Relaxed surfaces of Ru3Ni (P63/mmc)

Miller indices refer to the conventional cell with roughly a = 5.3 Å, c = 4.2 Å. A slab's termination, or an adsorbate's site, needn't be the most stable one. Unless it was free, the lattice is the bulk crystal's, which may come from another functional.

A (0001) slab (6 Ni and 18 Ru atoms), relaxed in r2SCAN:
24
Lattice="5.3028 0 0 -2.6514 4.5923 0 0 0 24.9255" pbc="T T F"
Ru 1.308 0.755 7.252
Ru 3.995 0.755 7.252
Ni 0 3.062 7.268
Ru 2.651 3.082 7.252
Ni 2.651 1.531 9.301
Ru 0 1.573 9.292
Ru -1.289 3.806 9.292
Ru 1.289 3.806 9.292
Ru 1.36 0.785 11.404
Ru 3.943 0.785 11.404
Ru 2.651 3.022 11.404
Ni 0 3.062 11.414
Ni 2.651 1.531 13.511
Ru 0 1.57 13.521
Ru -1.292 3.807 13.521
Ru 1.292 3.807 13.521
Ru 1.362 0.787 15.634
Ru 3.94 0.787 15.634
Ru 2.651 3.019 15.634
Ni 0 3.062 15.624
Ru 0 1.51 17.673
Ni 2.651 1.531 17.657
Ru -1.343 3.837 17.673
Ru 1.343 3.837 17.673

A (10-10) slab (6 Ni and 18 Ru atoms), relaxed in r2SCAN:
24
Lattice="4.2022 0 0 0 5.3028 0 0 0 26.626" pbc="T T F"
Ru 1.051 1.324 7.275
Ru 1.051 3.979 7.275
Ru 3.152 2.651 7.947
Ni 3.152 0 8.027
Ru 1.051 0 9.426
Ni 1.051 2.651 9.532
Ru 3.152 1.361 10.221
Ru 3.152 3.942 10.221
Ru 1.051 1.351 11.805
Ru 1.051 3.952 11.805
Ni 3.152 2.651 12.544
Ru 3.152 0 12.571
Ni 1.051 0 14.082
Ru 1.051 2.651 14.055
Ru 3.152 1.3 14.821
Ru 3.152 4.003 14.821
Ru 1.051 1.29 16.405
Ru 1.051 4.012 16.405
Ni 3.152 0 17.094
Ru 3.152 2.651 17.2
Ni 1.051 2.651 18.599
Ru 1.051 0 18.679
Ru 3.152 1.328 19.351
Ru 3.152 3.975 19.351

A (20-21) slab (12 Ni and 36 Ru atoms), relaxed in r2SCAN:
48
Lattice="5.3028 0 0 2.6514 9.5773 0 0 0 24.866" pbc="T T F"
Ru 2.651 4.291 7.303
Ru 4.031 9.007 7.3
Ru 6.575 9.007 7.3
Ni 5.303 4.211 7.369
Ru 5.303 1.597 7.543
Ni 2.651 1.649 7.629
Ru 3.996 6.412 7.589
Ru 6.609 6.412 7.589
Ru 1.357 3.147 9.197
Ru 3.945 3.147 9.197
Ru 2.651 7.904 9.261
Ni 5.303 7.925 9.292
Ru 5.303 5.388 9.543
Ru 1.372 0.545 9.556
Ru 3.931 0.545 9.556
Ni 2.651 5.327 9.578
Ru 3.938 6.821 11.244
Ru 6.668 6.821 11.244
Ni 2.651 2.026 11.27
Ru 5.303 2.02 11.276
Ru 1.354 4.229 11.619
Ru 3.949 4.229 11.619
Ni 2.651 9.039 11.597
Ru 5.303 9.057 11.57
Ru 1.297 0.944 13.247
Ru 4.005 0.944 13.247
Ni 2.651 5.711 13.269
Ru 5.303 5.693 13.296
Ni 5.303 3.147 13.596
Ru 2.651 3.153 13.59
Ru 3.938 7.93 13.622
Ru 6.668 7.93 13.622
Ru 4.023 4.628 15.31
Ru 6.582 4.628 15.31
Ni 2.651 9.424 15.288
Ru 5.303 9.362 15.323
Ru 2.651 6.846 15.605
Ni 5.303 6.825 15.574
Ru 1.294 2.026 15.669
Ru 4.009 2.026 15.669
Ni 5.303 3.525 17.237
Ru 2.651 3.577 17.323
Ru 3.996 8.339 17.277
Ru 6.609 8.339 17.277
Ni 2.651 0.962 17.497
Ru 5.303 0.882 17.563
Ru 4.031 5.744 17.566
Ru 6.575 5.744 17.566

A (10-11) slab (8 Ni and 24 Ru atoms), relaxed in r2SCAN:
32
Lattice="5.3028 0 0 2.6514 6.2248 0 0 0 26.304" pbc="T T F"
Ru 2.651 1.623 7.374
Ni 5.303 1.562 7.392
Ru 3.993 3.568 8.271
Ru 6.612 3.568 8.271
Ru 4.007 6.102 8.717
Ru 6.598 6.102 8.717
Ni 2.651 1.856 9.818
Ru 5.303 1.903 9.758
Ru 2.651 4.372 10.336
Ni 5.303 4.405 10.342
Ru 1.36 0.127 11.332
Ru 3.943 0.127 11.332
Ru 1.358 2.699 11.851
Ru 3.945 2.699 11.851
Ni 2.651 4.679 12.904
Ru 5.303 4.708 12.881
Ni 2.651 0.995 13.4
Ru 5.303 0.966 13.423
Ru 1.358 2.975 14.453
Ru 3.945 2.975 14.453
Ru 3.943 5.547 14.972
Ru 6.663 5.547 14.972
Ru 2.651 1.301 15.967
Ni 5.303 1.268 15.962
Ni 2.651 3.817 16.486
Ru 5.303 3.771 16.546
Ru 3.947 5.797 17.587
Ru 6.659 5.797 17.587
Ru 1.31 2.106 18.033
Ru 3.993 2.106 18.033
Ru 2.651 4.05 18.93
Ni 5.303 4.111 18.912
